Relaxed structures: amorphous Zr47Al31Hf11Y11 oxynitride with 45% N

A learned potential made each cell by melting and quenching, and DFT then relaxed it at 0 K.

A cell of the glass, with its volume free (Al13Hf5N27O33Y4Zr19), relaxed in r2SCAN+rVV10:
101
Lattice="10.8484 0 0 0 10.8484 0 0 0 10.8484" pbc="T T T"
Zr 8.288 8.793 0.046
Al 4.939 7.261 0.26
N 0.507 3.841 0.63
Zr 7.319 5.569 0.564
Y 5.65 2.023 0.964
Zr 9.598 2.828 1.079
N 3.493 3.342 1.091
O 6.483 7.637 1.11
O 3.843 6.241 1.189
O 7.47 10.178 1.221
Y 10.533 6.253 1.261
N 1.536 8.191 1.336
O 9.678 8.324 1.456
Zr 3.366 10.12 1.516
N 10.155 0.374 1.692
O 6.094 4.332 1.766
Al 1.839 3.793 1.868
Al 4.384 4.745 1.974
O 5.066 0.229 2.115
N 7.661 2.087 2.136
Al 8.378 0.406 2.309
N 8.427 5.792 2.481
Zr 0.254 9.462 2.576
Y 6.179 9.15 2.703
N 1.171 5.418 2.779
Zr 2.527 6.982 2.808
N 4.031 8.625 2.88
N 2.042 10.74 2.951
O 9.7 3.567 3.161
Zr 7.576 3.805 3.319
O 1.795 3.016 3.496
N 4.051 5.445 3.78
O 7.588 10.591 3.824
O 5.366 2.944 4.137
N 1.35 8.236 4.165
Zr 1.233 1.223 4.395
Hf 0.288 4.345 4.416
Zr 8.524 6.603 4.376
O 9.396 8.521 4.448
O 10.519 10.764 4.402
O 6.713 7.964 4.539
Zr 3.2 9.501 4.52
Zr 6.197 1.15 4.771
N 7.035 5.277 4.95
Zr 3.706 3.813 5.079
O 7.844 2.629 5.166
Zr 5.23 6.518 5.2
N 4.687 10.759 5.19
O 10.184 5.859 5.38
N 10.747 2.529 5.589
Zr 0.274 9.156 5.604
Hf 7.93 9.335 5.642
O 2.611 2.138 5.775
O 3.686 7.925 5.761
O 1.859 10.552 5.863
O 1.742 4.601 6.071
O 7.341 0.269 6.302
Zr 9.2 1.381 6.434
Zr 6.784 3.892 6.458
N 4.777 4.861 6.517
O 9.526 10.098 6.745
Hf 3.817 0.867 6.808
N 5.428 2.124 6.813
O 8.124 7.705 6.793
Zr 1.077 2.772 7.372
Y 0.77 6.195 7.377
O 5.414 7.257 7.412
Al 3.878 8.22 7.5
O 0.435 8.47 7.578
O 10.764 1.043 7.823
O 7.762 5.006 7.915
N 8.072 2.363 8.072
N 3.878 10.019 8.146
Al 10.575 10.038 8.306
N 10.728 4.233 8.39
N 2.849 7.019 8.447
Zr 7.208 6.983 8.426
N 2.629 1.825 8.536
Al 6.129 2.141 8.561
Zr 4.26 5.453 8.555
Al 8.915 3.905 8.857
Al 2.598 0.195 9.306
O 2.577 4.387 9.322
Al 8.313 0.944 9.414
O 6.729 8.803 9.362
O 5.052 3.254 9.463
N 9.232 10.124 9.6
Hf 5.254 10.084 9.681
N 1.113 10.109 9.831
N 6.51 0.901 9.85
Al 0.894 4.62 9.897
N 5.715 6.066 9.89
Al 3.369 2.894 10.013
O 0.692 6.413 10.046
O 8.477 6.865 10.124
Hf 1.945 8.111 10.13
O 9.725 1.68 10.242
O 3.765 0.633 10.632
Al 10.503 0.133 10.737
N 8.495 4.086 10.68
N 3.959 8.757 10.7

A cell of the glass, with its volume free (Al12Hf4N27O33Y5Zr20), relaxed in r2SCAN+rVV10:
101
Lattice="10.8904 0 0 0 10.8904 0 0 0 10.8904" pbc="T T T"
O 6.431 1.133 0.114
O 9.685 3.567 0.105
Y 0.409 6.863 0.118
O 2.298 10.021 0.11
Al 9.783 10.435 0.288
N 5.517 9.481 0.396
Zr 3.055 3.915 0.716
Zr 7.425 7.923 0.804
O 7.159 3.445 0.998
Zr 0.278 2.472 1.133
O 1.542 5.249 1.146
O 4.672 4.998 1.165
N 0.012 0.516 1.316
O 4.412 2.357 1.263
O 6.823 5.99 1.33
N 9.327 6.8 1.373
N 8.41 9.759 1.37
Zr 8.63 4.83 1.634
N 3.697 7.686 1.725
Hf 1.533 10.344 2.001
O 3.479 0.135 2.141
O 0.857 8.45 2.071
Zr 6.185 2.151 2.243
N 1.976 2.8 2.303
Zr 4.825 9.382 2.521
O 10.251 3.636 2.671
Zr 5.226 6.321 2.687
O 6.022 0.209 2.767
N 6.442 8.168 2.844
O 8.141 1.551 3.202
Zr 9.986 7.682 3.157
Zr 2.293 7.386 3.311
Hf 7.907 10.456 3.312
Zr 1.156 4.404 3.478
O 7.902 4.524 3.52
O 3.177 5.502 3.507
Zr 3.127 1.651 3.627
N 0.499 6.298 3.672
O 5.151 2.754 3.939
N 1.667 0.256 3.968
O 9.743 9.646 4.219
N 3.78 8.428 4.31
Y 9.017 2.923 4.743
N 5.763 6.045 4.706
N 8.942 6.927 4.77
Al 7.575 5.652 4.925
O 2.367 3.215 4.963
O 1.165 8.303 5.125
N 7.123 9.858 5.188
Zr 5.754 8.154 5.282
O 0.021 4.202 5.361
Zr 0.584 10.439 5.434
Y 3.928 4.991 5.528
O 4.291 0.882 5.578
Al 5.517 2.164 5.59
Zr 8.67 8.568 6.014
N 10.792 1.495 6.104
Al 1.02 2.949 6.139
Y 0.095 6.388 6.063
Al 2.799 8.252 6.12
N 7.231 1.874 6.217
O 7.969 4.503 6.19
Al 7.307 0.097 6.681
O 4.908 3.429 6.71
N 2.412 6.325 6.693
N 7.108 7.613 6.893
N 4.521 8.596 6.872
N 2.047 9.879 7.018
Hf 4.057 10.672 7.29
Al 7.474 3.32 7.373
N 8.983 10.352 7.365
O 10.062 7.958 7.488
O 1.665 3.377 7.728
O 6.083 10.564 7.917
Zr 9.926 1.164 8.043
N 9.007 3.035 8.405
Al 4.579 3.09 8.435
Hf 6.099 8.43 8.371
Zr 2.142 5.506 8.574
N 3.729 1.476 8.677
Al 9.265 9.007 8.727
O 0.843 0.709 8.905
Al 2.013 2.074 8.898
O 6.339 3.303 8.881
N 0.168 5.564 9.113
Zr 1.641 9.575 9.057
O 3.767 9.657 9.156
Al 9.583 4.549 9.368
N 3.828 4.416 9.523
O 2.151 7.481 9.632
N 7.742 8.852 9.73
N 5.484 6.988 9.803
N 8.841 0.652 10.031
O 8.007 5.129 10.01
O 10.579 9.184 10.012
Zr 7.906 2.453 10.208
Zr 5.906 5.126 10.362
O 1.681 2.7 10.503
Zr 3.996 8.125 10.647
Al 7.245 10.44 10.706
Y 4.229 0.497 10.787

A cell of the glass, with its volume free (Al13Hf5N27O33Y4Zr19), relaxed in r2SCAN+rVV10:
101
Lattice="10.9403 0 0 0 10.9403 0 0 0 10.9403" pbc="T T T"
Al 1.709 6.746 0.146
N 4.166 10.74 0.1
N 7.657 7.064 0.353
Zr 7.065 5.091 0.65
O 9.296 9.334 0.665
O 4.555 2.372 0.807
Zr 9.764 3.313 0.818
Hf 2.466 9.988 0.918
Al 7.244 8.965 1.231
Zr 2.439 2.555 1.29
Al 5.187 0.69 1.402
Zr 9.455 7.125 1.352
Y 4.177 6.845 1.508
N 6.927 10.893 1.454
N 7.489 3.118 1.74
N 9.121 5.156 1.766
O 1.975 6.076 1.753
O 9.554 1.256 1.936
O 5.71 8.319 1.945
N 1.812 0.791 1.998
O 0.533 3.221 1.987
O 5.876 5.448 2.426
O 2.854 8.932 2.549
Zr 5.428 3.356 2.838
O 3.324 3.745 2.838
O 10.74 7.617 2.84
O 8.097 8.27 2.772
Zr 7.628 1.31 2.895
N 5.299 1.213 3.147
Hf 0.288 1.52 3.22
Zr 1.031 6.175 3.621
Zr 8.576 4.424 3.677
Zr 6.335 7.35 3.679
O 4.29 7.028 3.831
Y 9.749 9.096 4.053
N 6.877 3.197 4.325
O 9.486 2.539 4.391
Al 2.769 3.529 4.5
N 10.43 5.11 4.474
Zr 3.457 8.793 4.483
O 8.088 10.867 4.485
O 7.64 6.03 4.579
O 10.752 0.114 4.695
O 1.464 7.857 4.74
Al 4.531 1.034 4.801
N 1.366 2.411 4.84
O 3.123 10.919 4.901
O 2.059 5.016 5.124
O 4.227 2.819 5.162
N 5.837 8.677 5.305
Al 6.788 10.241 5.552
Hf 9.178 1.319 5.935
N 9.152 8.089 5.902
Zr 0.331 3.991 5.967
Zr 1.501 0.636 6.186
N 5.741 0.731 6.158
Zr 6.079 3.107 6.21
Al 1.4 8.141 6.457
Hf 8.153 6.378 6.563
N 3.179 8.599 6.579
O 6.628 4.928 6.744
N 0.687 9.764 7.041
O 7.96 10.511 7.016
N 10.76 1.813 7.176
N 7.838 2.279 7.203
Hf 5.028 7.961 7.187
N 9.602 5.084 7.316
Zr 9.634 9.282 7.452
Al 6.811 0.817 7.65
O 1.536 4.353 7.797
O 4.146 6.185 7.768
N 1.248 7.166 7.967
N 2.495 0.598 8.059
Al 2.487 5.853 8.134
N 6.778 7.101 8.11
O 4.942 3.34 8.153
Zr 2.487 9.541 8.549
Zr 8.967 3.459 8.647
O 4.644 9.257 8.662
Zr 5.791 5.143 8.751
Zr 10.548 6.235 8.816
N 9.368 7.938 8.975
Zr 0.449 1.001 9.205
O 9.755 10.516 9.216
O 6.194 0.674 9.269
Y 4.001 1.827 9.385
Al 1.272 4.005 9.575
Al 7.62 7.754 9.599
N 7.477 4.301 9.709
O 2.225 5.495 9.926
Al 5.467 10.106 9.939
N 9.685 2.057 10.069
N 10.527 4.554 10.061
N 1.891 2.435 10.202
Al 10.443 9.094 10.248
N 1.135 10.046 10.169
O 6.953 9.28 10.277
O 5.205 5.607 10.675
Y 8.39 0.366 10.768
O 0.09 7.38 10.863
O 2.883 8.038 10.91

A cell of the glass, with its volume free (Al13Hf4N26O32Y5Zr18), relaxed in r2SCAN+rVV10:
98
Lattice="10.7363 0 0 0 10.7363 0 0 0 10.7363" pbc="T T T"
O 10.042 0.526 0.049
Zr 4.566 3.34 0.492
Al 2.438 5.867 0.462
Zr 5.261 8.146 0.635
N 1.966 0.34 0.755
Zr 6.275 0.683 0.806
N 5.712 4.99 0.947
N 0.268 7.966 1.03
O 0.003 2.888 1.12
Zr 2.089 8.886 1.097
N 2.977 4.256 1.217
Y 9.142 9.4 1.183
O 0.852 5.511 1.301
N 3.409 7.211 1.349
Al 0.435 1.189 1.473
N 7.582 2.54 1.458
N 4.685 10.056 1.705
Zr 7.593 4.528 2.045
O 9.226 5.833 1.993
Al 1.306 3.73 2.067
O 7.538 10.649 2.134
O 4.797 2.117 2.238
Al 0.018 6.693 2.448
N 5.918 7.441 2.49
Zr 3.235 0.7 2.593
O 1.735 2.023 2.72
Zr 4.567 5.699 2.669
N 10.141 0.43 2.839
Hf 8.358 1.569 3.08
O 8.811 8.343 3.098
N 2.225 9.547 3.097
Zr 4.517 8.89 3.44
O 8.664 3.622 3.721
O 0.742 4.234 3.735
Al 7.229 7.823 3.694
N 6.211 4.699 3.764
O 3.588 4.287 3.951
Hf 5.158 3.026 4.242
N 0.481 7.127 4.174
O 6.737 1.524 4.305
Al 1.933 8.244 4.363
N 3.571 7.273 4.501
Al 10.141 3.621 4.641
Al 9.566 7.861 4.637
Zr 0.224 0.078 4.67
N 4.103 0.236 4.697
N 6.139 8.943 4.718
O 8.083 6.835 4.977
Y 2.111 5.405 5.111
O 9.785 1.914 5.254
Zr 6.043 0.061 5.564
O 1.653 9.37 5.72
N 9.693 9.407 5.677
O 1.498 1.193 5.893
Y 7.518 4.824 5.891
O 9.786 4.596 6.105
Zr 5.073 7.446 6.189
N 5.232 2.982 6.289
Zr 3.095 -0.001 6.485
O 7.761 0.701 6.765
Al 9.007 1.974 6.905
N 4.103 5.766 6.925
N 1.683 3.941 6.953
O 1.425 6.676 7.032
Al 8.4 9.8 6.95
Al 1.187 2.204 7.336
N 3.771 8.503 7.339
N 6.813 8.823 7.259
N 4.995 0.342 7.494
O 7.828 3.159 7.463
Zr 3.814 3.835 7.46
Y 0.385 8.591 7.478
Hf 0.185 5.133 7.723
O 7.369 5.922 7.826
Al 2.992 6.846 7.968
O 2.727 1.728 8.113
N 10.312 1.778 8.16
Zr 6.187 2.043 8.203
N 9.275 9.504 8.519
O 9.945 6.842 8.571
Zr 5.328 9.339 8.609
O 1.27 10.227 8.666
Zr 7.982 7.76 8.759
Al 10.348 0.157 9.077
N 5.133 3.741 9.12
O 10.555 4.483 9.54
O 2.363 6.24 9.485
N 5.803 7.284 9.521
Hf 6.377 5.325 9.603
O 7.321 1.484 9.732
Zr 2.915 0.392 9.755
O 3.626 9.262 10.057
Y 9.193 2.738 10.238
O 4.637 1.384 10.283
O 6.476 9.706 10.376
O 8.168 4.825 10.518
Zr 9.898 6.113 10.697
O 8.421 7.598 10.716

A cell of the glass, with its volume free (Al12Hf4N27O33Y5Zr20), relaxed in r2SCAN+rVV10:
101
Lattice="10.79 0 0 0 10.79 0 0 0 10.79" pbc="T T T"
N 1.074 0.992 0.011
Al 10.508 5.088 0.092
N 6.794 5.407 0.267
O 4.248 0.67 0.364
N 8.997 2.04 0.61
Al 8.508 0.258 0.708
Zr 2.569 7.393 0.733
O 0.631 3.66 0.906
O 6.386 2.584 1.058
O 8.653 8.066 1.085
O 0.911 6.131 1.165
N 0.879 8.754 1.283
O 6.872 10.678 1.323
Al 5.559 1.075 1.399
O 9.321 5.423 1.388
Y 5.05 4.428 1.663
Zr 0.19 1.843 1.787
Hf 6.235 8.646 1.834
N 3.003 2.925 1.907
Al 7.658 5.795 1.955
N 3.34 5.891 2.142
O 9.58 0.111 2.156
Zr 10.29 7.304 2.273
N 4.221 8.844 2.257
Zr 1.749 4.617 2.485
Zr 8.066 2.322 2.563
N 6.142 6.746 2.775
N 7.407 4.153 3.044
O 5.099 1.166 3.074
Y 1.832 9.608 3.153
O 1.507 1.004 3.345
N 9.957 2.923 3.294
O 8.633 6.593 3.477
Zr 4.192 7.242 3.536
N 7.233 9.08 3.741
Hf 3.42 2.102 3.824
O 0.275 5.803 3.827
N 10.545 8.649 3.919
Hf 9.047 10.073 3.918
O 4.642 3.881 4.059
O 2.266 7.657 4.06
O 7.728 1.091 4.161
Zr 9.304 4.682 4.256
Al 7.228 7.238 4.361
N 2.033 3.636 4.45
Al 6.317 4.043 4.541
Y 5.828 10.689 4.734
Y 0.53 2.119 5.185
O 4.461 8.889 5.24
O 7.117 5.472 5.262
Hf 0.734 7.436 5.342
N 9.854 0.366 5.487
O 4.481 6.286 5.488
N 3.661 0.775 5.554
Zr 3.158 4.726 5.696
N 6.503 2.918 5.98
N 9.628 3.598 6.034
Zr 8.372 1.85 6.163
O 7.052 7.84 6.161
Al 3.273 9.882 6.25
O 9.905 7.053 6.506
N 1.533 9.102 6.477
O 1.714 5.938 6.665
O 6.926 0.35 6.759
Zr 5.161 7.617 6.84
N 3.816 3.505 7.158
Zr 10.729 10.368 7.164
Zr 6.66 4.681 7.3
Al 8.365 7.507 7.322
N 0.954 1.367 7.409
Zr 5.527 1.771 7.647
Y 10.394 5.15 7.714
O 8.904 9.238 7.698
Al 2.579 2.151 7.755
O 8.245 5.692 7.761
N 4.028 9.061 7.842
O 9.129 1.139 8.084
N 5.323 6.072 8.302
Al 7.898 10.615 8.399
Zr 2.162 8.21 8.52
O 3.76 1.165 8.683
N 6.697 3.106 8.672
Zr 3.42 4.82 8.952
O 6.285 0.204 9.08
N 1.846 3.288 9.13
O 7.65 7.663 9.058
O 0.358 9.31 9.186
Zr 10.737 2.167 9.32
N 9.716 3.942 9.539
N 2.55 6.533 9.635
O 10.386 6.532 9.653
Zr 4.618 9.941 9.713
Al 6.312 6.721 9.827
Zr 9.361 8.254 9.97
O 8.701 10.226 10.03
N 2.77 9.181 10.216
Zr 7.749 3.602 10.34
O 4.229 3.864 10.432
O 5.616 8.245 10.588
Zr 2.907 2.234 10.749
Al 1.194 9.956 10.685

A cell of the glass, with its volume free (Al13Hf5N27O33Y4Zr19), relaxed in r2SCAN+rVV10:
101
Lattice="10.7334 0 0 0 10.7334 0 0 0 10.7334" pbc="T T T"
Zr 5.852 8.142 0.003
N 8.188 1.237 0.11
Al 8.8 2.937 0.075
Zr 2.635 8.813 0.174
Al 0.565 1.134 0.296
O 0.853 9.846 0.307
N 4.527 9.909 0.362
O 7.563 4.05 0.722
Zr 9.253 9.999 0.764
Hf 6.306 0.571 0.902
O 10.188 5.876 0.94
O 1.967 1.883 1.131
Al 8.645 6.712 1.323
Y 1.134 4.239 1.6
O 2.038 6.372 1.694
N 3.592 4.012 1.761
N 10.325 0.712 1.885
Zr 4.033 6.033 1.87
O 8.949 8.382 2.012
N 5.42 7.885 2.314
O 2.464 8.983 2.34
O 7.628 0.021 2.482
Al 7.444 4.24 2.479
N 4.988 0.913 2.577
O 9.406 3.652 2.743
O 6.984 2.56 2.936
O 5.737 4.899 2.943
N 8.113 5.948 2.947
Zr 4.342 9.607 2.872
Y 1.573 0.78 3.144
Zr 9.082 1.677 3.213
Zr 4.658 2.978 3.193
Zr 1.485 7.141 3.525
Al 6.527 0.738 3.798
O 0.932 4.955 3.75
Zr 6.395 6.797 3.811
Al 8.998 8.471 3.783
O 3.513 6.418 3.88
N 2.975 2.313 4.147
Hf 9.638 5.227 4.233
N 10.266 7.241 4.303
O 2.991 10.358 4.476
O 10.729 1.767 4.598
O 7.491 8.339 4.653
O 9.924 9.719 4.664
O 5.44 10.308 4.716
N 7.951 1.032 4.93
Al 4.051 1.005 5.084
O 5.504 2.174 5.202
Y 1.556 3.499 5.429
N 1.917 7.965 5.385
N 8.191 4.177 5.487
N 5.756 6.37 5.724
Al 0.15 8.514 5.705
Al 7.22 2.517 5.855
Zr 3.681 6.527 5.911
Zr 9.533 0.387 6.147
O 10.634 5.154 6.168
N 3.413 4.392 6.442
Al 6.876 5.197 6.476
Y 6.346 9.197 6.479
Hf 2.725 9.623 6.453
O 4.284 8.417 6.711
N 3.447 0.946 6.838
N 0.702 10.205 6.802
O 8.495 1.954 7.204
O 6.354 3.587 7.166
O 10.408 7.764 7.318
Zr 4.379 3.033 7.424
Zr 9.253 4.001 7.38
Al 0.559 6.257 7.369
O 2.273 6.452 7.539
N 0.497 2.992 7.643
N 8.522 9.804 7.585
N 7.91 5.779 7.906
O 6.039 0.36 8.016
Hf 1.416 1.194 8.003
O 6.237 8.219 8.649
Zr 8.22 7.755 8.659
Zr 7.911 0.692 8.8
Hf 0.381 9.308 8.849
N 2.537 9.772 8.815
O 10.609 5.439 8.857
Zr 4.228 0.265 9.081
N 2.965 1.933 9.123
O 8.387 3.481 9.192
Zr 3.243 5.861 9.243
N 10.576 0.577 9.313
Al 0.699 3.83 9.291
N 4.803 4.417 9.308
Zr 6.895 4.897 9.602
O 1.487 7.458 9.786
N 9.681 8.227 10.035
N 2.112 4.51 10.173
Al 10.728 6.689 10.245
O 5.341 1.757 10.338
N 7.407 6.679 10.623
O 7.288 9.738 10.566
O 10.59 3.037 10.713
Zr 3.71 3.065 10.659
N 4.065 7.068 10.701
